Relaxed crystal structures

Sr2NiReO6 (I4/m), relaxed in r2SCAN:
{"group": "I4/m", "cell": {"a": 5.502, "c": 8.001}, "sites": [["Sr", "4d", 0, 0.5, 0.25], ["Ni", "2a", 0, 0, 0], ["Re", "2b", 0, 0, 0.5], ["O", "4e", 0, 0, 0.2571], ["O", "8h", 0.2228, 0.2935, 0]]}

Sr2NiRhO6 (I4/m), relaxed in r2SCAN:
{"group": "I4/m", "cell": {"a": 5.485, "c": 7.885}, "sites": [["Sr", "4d", 0, 0.5, 0.25], ["Ni", "2a", 0, 0, 0], ["Rh", "2b", 0, 0, 0.5], ["O", "4e", 0, 0, 0.2546], ["O", "8h", 0.2175, 0.2896, 0]]}

Ca2MgWO6 (I4/m), relaxed in r2SCAN:
{"group": "I4/m", "cell": {"a": 5.43, "c": 7.849}, "sites": [["Ca", "4d", 0, 0.5, 0.25], ["Mg", "2a", 0, 0, 0], ["W", "2b", 0, 0, 0.5], ["O", "4e", 0, 0, 0.2565], ["O", "8h", 0.1948, 0.3238, 0]]}

Sr2NiPtO6 (C2/m), relaxed in r2SCAN:
{"group": "C2/m", "cell": {"a": 9.603, "b": 5.521, "c": 5.625, "beta": 125.77}, "sites": [["Sr", "4i", 0.2509, 0, 0.7467], ["Ni", "2a", 0, 0, 0], ["Pt", "2d", 0, 0.5, 0.5], ["O", "4i", 0.2521, 0, 0.1881], ["O", "8j", 0.0342, 0.2518, 0.2893]]}
